Relaxed crystal structures

PtVSbS6 (P21/m), relaxed in r2SCAN+rVV10:
{"group": "P2_1/m", "cell": {"a": 6.002, "b": 10.493, "c": 11.607, "beta": 90.02}, "sites": [["Pt", "2e", 0.2324, 0.25, 0.4949], ["Pt", "2e", 0.2515, 0.25, 0.9987], ["V", "4f", 0.2198, 0.5918, 0.5035], ["Sb", "4f", 0.2494, 0.5836, 0.0018], ["S", "2e", 0.5607, 0.25, 0.8681], ["S", "2e", 0.5753, 0.25, 0.3885], ["S", "2e", 0.9113, 0.25, 0.6237], ["S", "2e", 0.94, 0.25, 0.1278], ["S", "4f", 0.0819, 0.0774, 0.3763], ["S", "4f", 0.0992, 0.0939, 0.87], ["S", "4f", 0.4071, 0.096, 0.1285], ["S", "4f", 0.4122, 0.0853, 0.6006]]}

PtVSbS6 (C2/m), relaxed in r2SCAN+rVV10:
{"group": "C2/m", "cell": {"a": 13.268, "b": 3.566, "c": 16.739, "beta": 108.94}, "sites": [["Pt", "4i", 0.7283, 0, 0.0836], ["V", "4i", 0.1816, 0, 0.2471], ["Sb", "4i", 0.6206, 0, 0.4096], ["S", "4i", 0.3399, 0, 0.0664], ["S", "4i", 0.1136, 0, 0.0961], ["S", "4i", 0.7965, 0, 0.235], ["S", "4i", 0.5534, 0, 0.2541], ["S", "4i", 0.2581, 0, 0.4021], ["S", "4i", 0.9739, 0, 0.435]]}

PtVSbS6 (P-1), relaxed in r2SCAN+rVV10:
{"group": "P-1", "cell": {"a": 9.307, "b": 7.098, "c": 6.655, "alpha": 75.03, "beta": 60.49, "gamma": 79.56}, "sites": [["Pt", "2i", 0.1635, 0.0791, 0.0078], ["V", "2i", 0.1498, 0.5757, 0.0025], ["Sb", "2i", 0.5006, 0.2536, 0.0005], ["S", "2i", 0.977, 0.3143, 0.241], ["S", "2i", 0.9746, 0.8263, 0.2259], ["S", "2i", 0.3458, 0.3387, 0.7672], ["S", "2i", 0.3409, 0.8466, 0.7725], ["S", "2i", 0.2939, 0.9874, 0.2519], ["S", "2i", 0.2944, 0.4873, 0.2536]]}

PtVSbS6 (P312), relaxed in r2SCAN+rVV10:
{"group": "P312", "cell": {"a": 6.151, "c": 5.711}, "sites": [["Pt", "1a", 0, 0, 0], ["V", "1c", "1/3", "2/3", 0], ["Sb", "1e", "2/3", "1/3", 0], ["S", "6l", 0.3161, 0.9897, 0.2353]]}

PtVSbS6 (P2/c), relaxed in r2SCAN+rVV10:
{"group": "P2/c", "cell": {"a": 16.883, "b": 7.116, "c": 6.114, "beta": 89.43}, "sites": [["Pt", "2e", 0, 0.1252, 0.25], ["Pt", "2e", 0, 0.625, 0.25], ["S", "4g", 0.073, 0.1246, 0.5821], ["S", "4g", 0.0729, 0.6247, 0.5823], ["V", "4g", 0.3268, 0.111, 0.2377], ["Sb", "4g", 0.3285, 0.6265, 0.247], ["S", "4g", 0.4102, 0.118, 0.5767], ["S", "4g", 0.4117, 0.6403, 0.5894], ["S", "4g", 0.2447, 0.1237, 0.9234], ["S", "4g", 0.2445, 0.6414, 0.9037]]}

PtVSbS6 (P21/m), relaxed in r2SCAN+rVV10:
{"group": "P2_1/m", "cell": {"a": 6.217, "b": 3.516, "c": 16.795, "beta": 90.58}, "sites": [["Pt", "2e", 0.2496, 0.25, 0.0003], ["V", "2e", 0.25, 0.25, 0.6728], ["Sb", "2e", 0.2507, 0.25, 0.3276], ["S", "2e", 0.5677, 0.25, 0.7579], ["S", "2e", 0.5843, 0.25, 0.0729], ["S", "2e", 0.5928, 0.25, 0.4081], ["S", "2e", 0.9071, 0.25, 0.247], ["S", "2e", 0.9179, 0.25, 0.9268], ["S", "2e", 0.9322, 0.25, 0.5874]]}

PtGaSbS6 (P21/m), no spin, relaxed in r2SCAN+rVV10:
{"group": "P2_1/m", "cell": {"a": 6.125, "b": 3.549, "c": 17.094, "beta": 90.04}, "sites": [["Pt", "2e", 0.2496, 0.25, 0.0001], ["Ga", "2e", 0.249, 0.25, 0.673], ["Sb", "2e", 0.2519, 0.25, 0.3269], ["S", "2e", 0.5789, 0.25, 0.7597], ["S", "2e", 0.5845, 0.25, 0.0722], ["S", "2e", 0.5879, 0.25, 0.4078], ["S", "2e", 0.9152, 0.25, 0.2461], ["S", "2e", 0.9168, 0.25, 0.9279], ["S", "2e", 0.9184, 0.25, 0.5864]]}

PtGaSbS6 (P2/c), no spin, relaxed in r2SCAN+rVV10:
{"group": "P2/c", "cell": {"a": 17.135, "b": 7.085, "c": 6.133, "beta": 89.85}, "sites": [["Pt", "2e", 0, 0.1251, 0.25], ["Pt", "2e", 0, 0.6249, 0.25], ["S", "4g", 0.0721, 0.125, 0.5825], ["S", "4g", 0.0719, 0.6251, 0.5832], ["Ga", "4g", 0.3271, 0.117, 0.2487], ["Sb", "4g", 0.327, 0.6328, 0.2486], ["S", "4g", 0.4099, 0.1216, 0.5769], ["S", "4g", 0.4112, 0.6274, 0.5858], ["S", "4g", 0.2443, 0.1214, 0.92], ["S", "4g", 0.2427, 0.6271, 0.9123]]}

PtVSbS6 (P21/m), relaxed in r2SCAN+rVV10:
{"group": "P2_1/m", "cell": {"a": 6.219, "b": 3.519, "c": 66.874, "beta": 90.6}, "sites": [["Pt", "2e", 0.2492, 0.25, 0.0382], ["Pt", "2e", 0.2476, 0.25, 0.1147], ["Pt", "2e", 0.252, 0.25, 0.8853], ["Pt", "2e", 0.2508, 0.25, 0.9618], ["Sb", "2e", 0.2489, 0.25, 0.1969], ["Sb", "2e", 0.2491, 0.25, 0.3701], ["Sb", "2e", 0.2503, 0.25, 0.5433], ["Sb", "2e", 0.2514, 0.25, 0.7165], ["V", "2e", 0.2486, 0.25, 0.2835], ["V", "2e", 0.2497, 0.25, 0.4567], ["V", "2e", 0.2509, 0.25, 0.6299], ["V", "2e", 0.2518, 0.25, 0.8032], ["S", "2e", 0.5826, 0.25, 0.0565], ["S", "2e", 0.9159, 0.25, 0.0199], ["S", "2e", 0.5818, 0.25, 0.133], ["S", "2e", 0.9148, 0.25, 0.0964], ["S", "2e", 0.5859, 0.25, 0.9036], ["S", "2e", 0.9196, 0.25, 0.8669], ["S", "2e", 0.5841, 0.25, 0.9801], ["S", "2e", 0.9174, 0.25, 0.9435], ["S", "2e", 0.5911, 0.25, 0.2171], ["S", "2e", 0.9052, 0.25, 0.1767], ["S", "2e", 0.5918, 0.25, 0.3903], ["S", "2e", 0.9064, 0.25, 0.3499], ["S", "2e", 0.593, 0.25, 0.5635], ["S", "2e", 0.9076, 0.25, 0.5231], ["S", "2e", 0.5941, 0.25, 0.7367], ["S", "2e", 0.9087, 0.25, 0.6963], ["S", "2e", 0.5668, 0.25, 0.3049], ["S", "2e", 0.9304, 0.25, 0.2621], ["S", "2e", 0.5679, 0.25, 0.4781], ["S", "2e", 0.9315, 0.25, 0.4353], ["S", "2e", 0.5691, 0.25, 0.6513], ["S", "2e", 0.9327, 0.25, 0.6085], ["S", "2e", 0.5696, 0.25, 0.8246], ["S", "2e", 0.9338, 0.25, 0.7818]]}

PtVSbS6 (P-1), relaxed in r2SCAN+rVV10:
{"group": "P-1", "cell": {"a": 9.458, "b": 7.025, "c": 6.708, "alpha": 75.08, "beta": 58.98, "gamma": 79.23}, "sites": [["Pt", "2i", 0.1668, 0.0828, -0.0012], ["Sb", "2i", 0.176, 0.5808, 0.0013], ["V", "2i", 0.4994, 0.242, 0.0012], ["S", "2i", 0.9774, 0.3063, 0.246], ["S", "2i", 0.9709, 0.8361, 0.233], ["S", "2i", 0.3616, 0.3305, 0.7587], ["S", "2i", 0.3634, 0.8574, 0.7571], ["S", "2i", 0.3046, 0.9922, 0.2284], ["S", "2i", 0.3137, 0.4874, 0.2447]]}

PtVSbS6 (P2/m), relaxed in r2SCAN+rVV10:
{"group": "P2/m", "cell": {"a": 18.582, "b": 7.033, "c": 5.649, "beta": 89.89}, "sites": [["Sb", "1a", 0, 0, 0], ["Sb", "1b", 0, 0.5, 0], ["V", "4o", 0.1674, 0.2551, -0.0073], ["Sb", "2m", 0.3295, 0, -0.0045], ["Pt", "2n", 0.3348, 0.5, -0.0042], ["Pt", "2j", 0.5, 0.25, 0], ["S", "2m", 0.1166, 0, 0.2312], ["S", "2n", 0.1163, 0.5, 0.2359], ["S", "4o", 0.2787, 0.2631, 0.2361], ["S", "2m", 0.449, 0, 0.2301], ["S", "2n", 0.4449, 0.5, 0.2212], ["S", "4o", 0.6062, 0.2623, 0.235], ["S", "2m", 0.7789, 0, 0.2532], ["S", "2n", 0.7734, 0.5, 0.2336], ["S", "4o", 0.9383, 0.2506, 0.2551]]}

PtVSbS6 (P2/m), relaxed in r2SCAN+rVV10:
{"group": "P2/m", "cell": {"a": 12.381, "b": 7.033, "c": 16.953, "beta": 89.65}, "sites": [["Sb", "1a", 0, 0, 0], ["Sb", "1b", 0, 0.5, 0], ["Sb", "1d", 0.5, 0, 0], ["Sb", "1e", 0.5, 0.5, 0], ["V", "4o", 0.2502, 0.2513, 0.0015], ["S", "2m", 0.1693, 0, 0.081], ["S", "2n", 0.1709, 0.5, 0.081], ["S", "2m", 0.6701, 0, 0.079], ["S", "2n", 0.6715, 0.5, 0.0791], ["S", "4o", 0.4092, 0.2496, 0.0855], ["S", "4o", 0.9062, 0.2494, 0.084], ["Sb", "2m", 0.0042, 0, 0.3338], ["Sb", "2m", 0.4897, 0, 0.3361], ["Pt", "2n", -0.0039, 0.5, 0.3342], ["Pt", "2n", 0.4982, 0.5, 0.3365], ["V", "4o", 0.2468, 0.2584, 0.3352], ["Pt", "4o", 0.7471, 0.25, 0.3358], ["S", "2m", 0.1679, 0, 0.4163], ["S", "2n", 0.158, 0.5, 0.4108], ["S", "4o", 0.4115, 0.264, 0.4159], ["S", "2m", 0.6708, 0, 0.413], ["S", "2n", 0.665, 0.5, 0.4104], ["S", "4o", 0.9087, 0.2622, 0.4116], ["S", "2m", 0.3251, 0, 0.2544], ["S", "2n", 0.3365, 0.5, 0.2594], ["S", "4o", 0.082, 0.2641, 0.2541], ["S", "2m", 0.8222, 0, 0.258], ["S", "2n", 0.8293, 0.5, 0.2611], ["S", "4o", 0.5866, 0.2628, 0.2593]]}

PtVSbS6 (P-1), relaxed in r2SCAN+rVV10:
{"group": "P-1", "cell": {"a": 6.721, "b": 10.545, "c": 11.963, "alpha": 63.98, "beta": 86.79, "gamma": 75.31}, "sites": [["Pt", "2i", 0.1221, 0.334, 0.1273], ["Pt", "2i", 0.1232, 0.9986, 0.1273], ["V", "2i", 0.3831, 0.345, 0.3866], ["V", "2i", 0.3904, 0.647, 0.3917], ["Sb", "2i", 0.131, 0.6631, 0.1329], ["Sb", "2i", 0.3755, 0.9983, 0.3772], ["S", "2i", 0.0209, 0.1177, 0.2581], ["S", "2i", 0.0342, 0.4358, 0.2728], ["S", "2i", 0.0375, 0.7801, 0.2741], ["S", "2i", 0.2107, 0.9015, 0.9795], ["S", "2i", 0.2115, 0.55, 0.9806], ["S", "2i", 0.2201, 0.2169, 0.9938], ["S", "2i", 0.2635, 0.446, 0.5264], ["S", "2i", 0.2696, 0.1212, 0.5223], ["S", "2i", 0.2763, 0.7699, 0.524], ["S", "2i", 0.4543, 0.2375, 0.233], ["S", "2i", 0.4578, 0.883, 0.2317], ["S", "2i", 0.4834, 0.5567, 0.2361]]}

PtVSbS6 (P2/m), relaxed in HSE06+D3:
{"group": "P2/m", "cell": {"a": 18.322, "b": 6.983, "c": 5.378, "beta": 89.49}, "sites": [["Sb", "1a", 0, 0, 0], ["Sb", "1b", 0, 0.5, 0], ["V", "4o", 0.1677, 0.2541, -0.0084], ["Sb", "2m", 0.3292, 0, -0.0067], ["Pt", "2n", 0.3346, 0.5, -0.0062], ["Pt", "2j", 0.5, 0.2497, 0], ["S", "2m", 0.1144, 0, 0.2416], ["S", "2n", 0.1142, 0.5, 0.2459], ["S", "4o", 0.2789, 0.2625, 0.2447], ["S", "2m", 0.4477, 0, 0.2383], ["S", "2n", 0.4446, 0.5, 0.2287], ["S", "4o", 0.606, 0.261, 0.2455], ["S", "2m", 0.7784, 0, 0.2669], ["S", "2n", 0.7735, 0.5, 0.2457], ["S", "4o", 0.9403, 0.2506, 0.2648]]}

PtVSbS6 (P-1), relaxed in HSE06+D3:
{"group": "P-1", "cell": {"a": 6.476, "b": 10.524, "c": 11.743, "alpha": 63.71, "beta": 84.81, "gamma": 74.39}, "sites": [["Pt", "2i", 0.1225, 0.334, 0.1255], ["Pt", "2i", 0.1234, 0.9999, 0.1258], ["V", "2i", 0.3815, 0.3369, 0.3848], ["V", "2i", 0.3894, 0.6566, 0.3867], ["Sb", "2i", 0.1359, 0.6611, 0.1351], ["Sb", "2i", 0.376, 0.9983, 0.3772], ["S", "2i", 0.0173, 0.119, 0.2587], ["S", "2i", 0.0266, 0.4358, 0.2732], ["S", "2i", 0.0286, 0.7836, 0.2744], ["S", "2i", 0.2173, 0.8991, 0.9786], ["S", "2i", 0.2181, 0.5496, 0.98], ["S", "2i", 0.224, 0.2173, 0.9893], ["S", "2i", 0.2613, 0.4498, 0.5207], ["S", "2i", 0.2606, 0.1167, 0.5259], ["S", "2i", 0.2693, 0.776, 0.528], ["S", "2i", 0.463, 0.2325, 0.2286], ["S", "2i", 0.467, 0.887, 0.2275], ["S", "2i", 0.492, 0.5547, 0.2343]]}
